Relaxed structures from a DFT study of CH2F2 adsorbed on hydroxylated monoclinic ZrO2(-111), with 4.5 bridging OH per nm²

They can include metastable forms and reference structures, such as a clean host or a free molecule. Learned potentials proposed many of the starting structures, and made any amorphous part.

A slab (CF2H14O78Zr36), relaxed in r2SCAN+rVV10 with the first 45 atoms held:
131
Lattice="11.9703 0 0 -4.9808 11.1149 0 0 0 27" pbc="T T F"
H 0.136 2.003 5.001
H 6.455 5.707 5.001
H 0.808 9.414 5
H 7.439 2.711 5.131
H 1.79 6.416 5.131
H -3.862 10.115 5.135
O -0.314 2.757 5.399
O 6.005 6.461 5.4
O 0.357 10.167 5.4
O 7.946 3.331 5.665
O 2.297 7.037 5.664
O -3.355 10.739 5.665
O 10.665 0.424 6.316
O 5.014 4.129 6.315
O -0.636 7.834 6.316
O 4.149 0.677 6.63
O 8.146 0.699 6.563
Zr 9.684 2.355 6.648
O -1.501 4.382 6.631
O 2.496 4.404 6.561
Zr 4.033 6.059 6.648
O -3.155 8.109 6.562
O 4.819 8.087 6.63
Zr -1.617 9.764 6.647
Zr 3.741 2.632 7.046
Zr -1.91 6.337 7.046
Zr 4.411 10.042 7.046
Zr 6.226 0.108 7.101
Zr 0.575 3.813 7.1
Zr 6.894 7.518 7.101
O 1.75 2.014 7.175
O 8.07 5.719 7.178
O 2.42 9.424 7.178
Zr 0.501 0.4 7.405
Zr 6.821 4.106 7.405
Zr 1.17 7.811 7.405
O 5.89 2.14 7.743
O 0.24 5.845 7.743
O 6.559 9.55 7.743
O -0.659 2.231 8.026
O 5.661 5.936 8.027
O 0.011 9.641 8.027
O 8.57 3.07 8.241
O 2.919 6.775 8.241
O -2.731 10.48 8.24
O 3.797 3.015 8.986
O -1.854 6.72 8.991
O 4.467 10.42 8.989
O 6.686 0.193 9.315
O 1.032 3.903 9.318
O 7.359 7.607 9.323
O 0.242 0.312 9.546
O 6.562 4.02 9.546
O 0.911 7.727 9.545
Zr 5.561 2.03 9.843
Zr 6.234 9.439 9.846
Zr -0.095 5.74 9.852
O 4.245 0.464 10.008
O -1.406 4.169 10.014
O 4.917 7.874 10.01
Zr -0.284 2.341 10.166
Zr 6.039 6.047 10.171
Zr 0.388 9.749 10.165
Zr 8.618 3.554 10.262
Zr 2.97 7.262 10.261
Zr -2.682 10.966 10.26
O 9.741 1.723 10.415
O 4.093 5.432 10.421
O -1.558 9.139 10.421
Zr 8.425 0.157 10.585
Zr 2.773 3.867 10.581
Zr -2.868 7.567 10.6
O 1.775 1.877 10.879
O 8.098 5.58 10.888
O 2.448 9.284 10.885
O 7.299 1.988 11.109
O 1.653 5.704 11.109
O -3.996 9.404 11.123
O 4.537 2.879 11.438
O 5.213 10.292 11.443
O -1.107 6.59 11.455
O -0.228 2.828 12.192
O 6.092 6.545 12.196
O 0.455 10.26 12.187
O 8.989 3.642 12.389
O 3.347 7.37 12.396
O -2.312 11.082 12.394
O 8.096 0.046 12.692
O 2.444 3.758 12.684
O -3.204 7.458 12.707
Zr 1.523 1.787 13.018
Zr 7.845 5.481 13.023
Zr 2.197 9.188 13.023
O 0.274 0.179 13.28
Zr 7.767 2.082 13.324
O 6.587 3.878 13.251
Zr 2.111 5.793 13.323
O 0.936 7.592 13.253
Zr -3.533 9.496 13.333
Zr 4.599 3.269 13.373
Zr -1.051 6.966 13.416
Zr 5.272 10.667 13.381
O 9.839 1.511 13.801
Zr -1.353 3.535 13.781
O 4.187 5.223 13.797
Zr 4.973 7.246 13.789
O -1.461 8.951 13.772
Zr -0.674 10.974 13.758
O 5.841 1.491 13.867
O 0.198 5.188 13.854
O 6.511 8.903 13.867
O 3.323 1.775 14.112
O -2.328 5.438 14.089
O 3.991 9.174 14.122
O 0.396 2.571 14.765
O 6.711 6.262 14.76
O 1.041 9.975 14.776
O 8.64 3.132 15.033
O 2.991 6.843 15.032
O -2.623 10.566 15.049
H 0.902 3.228 15.255
H 7.24 6.873 15.285
H 1.558 10.626 15.263
H 1.907 0.214 15.429
H 8.185 3.888 15.42
H 2.532 7.593 15.425
F -0.816 7.164 15.918
F -2.935 7.72 16.226
H -1.446 9.046 16.28
C -1.661 8.03 16.599
H -1.546 7.816 17.661

A slab (CF2H14O78Zr36), relaxed in r2SCAN+rVV10 with the first 45 atoms held:
131
Lattice="11.9703 0 0 -4.9808 11.1149 0 0 0 27" pbc="T T F"
H 0.136 2.003 5.001
H 6.455 5.707 5.001
H 0.808 9.414 5
H 7.439 2.711 5.131
H 1.79 6.416 5.131
H -3.862 10.115 5.135
O -0.314 2.757 5.399
O 6.005 6.461 5.4
O 0.357 10.167 5.4
O 7.946 3.331 5.665
O 2.297 7.037 5.664
O -3.355 10.739 5.665
O 10.665 0.424 6.316
O 5.014 4.129 6.315
O -0.636 7.834 6.316
O 4.149 0.677 6.63
O 8.146 0.699 6.563
Zr 9.684 2.355 6.648
O -1.501 4.382 6.631
O 2.496 4.404 6.561
Zr 4.033 6.059 6.648
O -3.155 8.109 6.562
O 4.819 8.087 6.63
Zr -1.617 9.764 6.647
Zr 3.741 2.632 7.046
Zr -1.91 6.337 7.046
Zr 4.411 10.042 7.046
Zr 6.226 0.108 7.101
Zr 0.575 3.813 7.1
Zr 6.894 7.518 7.101
O 1.75 2.014 7.175
O 8.07 5.719 7.178
O 2.42 9.424 7.178
Zr 0.501 0.4 7.405
Zr 6.821 4.106 7.405
Zr 1.17 7.811 7.405
O 5.89 2.14 7.743
O 0.24 5.845 7.743
O 6.559 9.55 7.743
O -0.659 2.231 8.026
O 5.661 5.936 8.027
O 0.011 9.641 8.027
O 8.57 3.07 8.241
O 2.919 6.775 8.241
O -2.731 10.48 8.24
O 3.797 3.01 8.989
O -1.853 6.72 8.986
O 4.466 10.425 8.992
O 6.69 0.198 9.323
O 1.035 3.898 9.314
O 7.352 7.608 9.318
O 0.242 0.317 9.545
O 6.561 4.018 9.546
O 0.911 7.725 9.547
Zr 5.565 2.029 9.846
Zr -0.089 5.734 9.843
Zr 6.224 9.445 9.853
O 4.248 0.464 10.009
O -1.405 4.169 10.008
O 4.913 7.874 10.014
Zr -0.282 2.339 10.165
Zr 6.036 6.045 10.166
Zr 0.389 9.752 10.171
Zr 8.619 3.557 10.261
Zr 2.967 7.259 10.262
Zr -2.68 10.967 10.261
O 9.743 1.729 10.421
O 4.09 5.428 10.415
O -1.557 9.137 10.42
Zr 8.433 0.157 10.6
Zr 2.774 3.862 10.584
Zr -2.878 7.572 10.581
O 1.778 1.874 10.885
O 8.095 5.582 10.879
O 2.447 9.285 10.888
O 7.305 1.994 11.123
O 1.648 5.693 11.109
O -3.997 9.409 11.109
O 4.543 2.882 11.442
O -1.114 6.584 11.438
O 5.212 10.295 11.456
O -0.215 2.85 12.186
O 6.091 6.533 12.193
O 0.441 10.249 12.195
O 8.988 3.673 12.394
O 3.338 7.347 12.389
O -2.303 11.075 12.396
O 8.096 0.048 12.708
O 2.446 3.751 12.692
O -3.206 7.463 12.683
Zr 1.527 1.778 13.023
Zr 7.843 5.492 13.018
Zr 2.194 9.186 13.023
O 0.267 0.182 13.252
Zr 7.767 2.086 13.333
O 6.594 3.884 13.279
Zr 2.117 5.787 13.324
O 0.936 7.583 13.251
Zr -3.539 9.498 13.323
Zr 4.602 3.257 13.381
Zr -1.052 6.974 13.373
Zr 5.269 10.671 13.416
O 9.839 1.541 13.771
Zr -1.343 3.564 13.758
O 4.189 5.216 13.801
Zr 4.967 7.24 13.781
O -1.464 8.928 13.797
Zr -0.678 10.951 13.789
O 5.842 1.493 13.868
O 0.191 5.196 13.866
O 6.518 8.893 13.853
O 3.322 1.764 14.121
O -2.328 5.48 14.112
O 3.992 9.143 14.089
O 0.371 2.565 14.775
O 6.715 6.276 14.765
O 1.06 9.967 14.76
O 8.678 3.156 15.049
O 2.99 6.837 15.032
O -2.66 10.549 15.031
H 0.889 3.217 15.262
H 7.222 6.932 15.257
H 1.589 10.577 15.286
H 1.861 0.184 15.424
H 8.226 3.918 15.429
H 2.535 7.593 15.421
F 5.517 10.874 15.915
F 8.377 0.299 16.228
H 9.855 1.636 16.274
C 9.65 0.62 16.597
H 9.771 0.409 17.659

A slab (CF2H14O78Zr36), relaxed in r2SCAN+rVV10 with the first 45 atoms held:
131
Lattice="11.9703 0 0 -4.9808 11.1149 0 0 0 27" pbc="T T F"
H 0.136 2.003 5.001
H 6.455 5.707 5.001
H 0.808 9.414 5
H 7.439 2.711 5.131
H 1.79 6.416 5.131
H -3.862 10.115 5.135
O -0.314 2.757 5.399
O 6.005 6.461 5.4
O 0.357 10.167 5.4
O 7.946 3.331 5.665
O 2.297 7.037 5.664
O -3.355 10.739 5.665
O 10.665 0.424 6.316
O 5.014 4.129 6.315
O -0.636 7.834 6.316
O 4.149 0.677 6.63
O 8.146 0.699 6.563
Zr 9.684 2.355 6.648
O -1.501 4.382 6.631
O 2.496 4.404 6.561
Zr 4.033 6.059 6.648
O -3.155 8.109 6.562
O 4.819 8.087 6.63
Zr -1.617 9.764 6.647
Zr 3.741 2.632 7.046
Zr -1.91 6.337 7.046
Zr 4.411 10.042 7.046
Zr 6.226 0.108 7.101
Zr 0.575 3.813 7.1
Zr 6.894 7.518 7.101
O 1.75 2.014 7.175
O 8.07 5.719 7.178
O 2.42 9.424 7.178
Zr 0.501 0.4 7.405
Zr 6.821 4.106 7.405
Zr 1.17 7.811 7.405
O 5.89 2.14 7.743
O 0.24 5.845 7.743
O 6.559 9.55 7.743
O -0.659 2.231 8.026
O 5.661 5.936 8.027
O 0.011 9.641 8.027
O 8.57 3.07 8.241
O 2.919 6.775 8.241
O -2.731 10.48 8.24
O 3.797 3.01 8.989
O -1.852 6.719 8.987
O 4.466 10.425 8.991
O 6.69 0.197 9.323
O 1.036 3.899 9.315
O 7.352 7.607 9.319
O 0.242 0.316 9.545
O 6.561 4.018 9.546
O 0.911 7.725 9.546
Zr 5.564 2.029 9.845
Zr -0.088 5.735 9.843
Zr 6.224 9.445 9.854
O 4.248 0.464 10.01
O -1.405 4.17 10.007
O 4.913 7.873 10.014
Zr -0.283 2.339 10.165
Zr 6.036 6.045 10.168
Zr 0.389 9.752 10.171
Zr 8.619 3.558 10.259
Zr 2.968 7.26 10.262
Zr -2.68 10.966 10.26
O 9.743 1.73 10.422
O 4.09 5.428 10.416
O -1.556 9.136 10.419
Zr 8.435 0.155 10.599
Zr 2.774 3.862 10.585
Zr -2.877 7.571 10.581
O 1.778 1.874 10.884
O 8.095 5.582 10.879
O 2.446 9.284 10.889
O 7.305 1.995 11.119
O 1.65 5.695 11.111
O -3.996 9.407 11.107
O 4.541 2.88 11.442
O -1.112 6.583 11.44
O 5.209 10.292 11.457
O -0.215 2.852 12.187
O 6.09 6.531 12.194
O 0.441 10.246 12.198
O 8.989 3.675 12.394
O 3.341 7.356 12.392
O -2.302 11.074 12.393
O 8.093 0.047 12.707
O 2.444 3.75 12.692
O -3.205 7.46 12.683
Zr 1.527 1.776 13.02
Zr 7.841 5.492 13.02
Zr 2.195 9.186 13.025
O 0.267 0.181 13.238
Zr 7.763 2.088 13.319
O 6.591 3.883 13.268
Zr 2.118 5.788 13.326
O 0.936 7.583 13.256
Zr -3.543 9.496 13.319
Zr 4.6 3.258 13.381
Zr -1.052 6.971 13.376
Zr 5.269 10.671 13.421
O 9.836 1.54 13.764
Zr -1.346 3.562 13.757
O 4.188 5.216 13.794
Zr 4.968 7.245 13.785
O -1.466 8.927 13.797
O 6.514 8.886 13.833
Zr -0.682 10.949 13.788
O 5.842 1.493 13.87
O 0.191 5.192 13.868
O 3.32 1.762 14.12
O -2.329 5.475 14.115
O 3.988 9.154 14.106
O 0.369 2.557 14.781
O 6.711 6.271 14.764
O 1.057 9.967 14.765
O 8.663 3.131 15.049
O 2.997 6.836 15.031
O -2.665 10.549 15.027
H 0.885 3.217 15.256
H 7.217 6.904 15.286
H 1.567 10.581 15.304
H 1.858 0.187 15.416
H 2.549 7.589 15.433
H 8.208 3.881 15.451
F 5.725 10.866 15.842
H 9.894 1.571 16.166
C 10.405 0.792 16.73
H 11.346 1.087 17.191
F 9.577 0.27 17.662
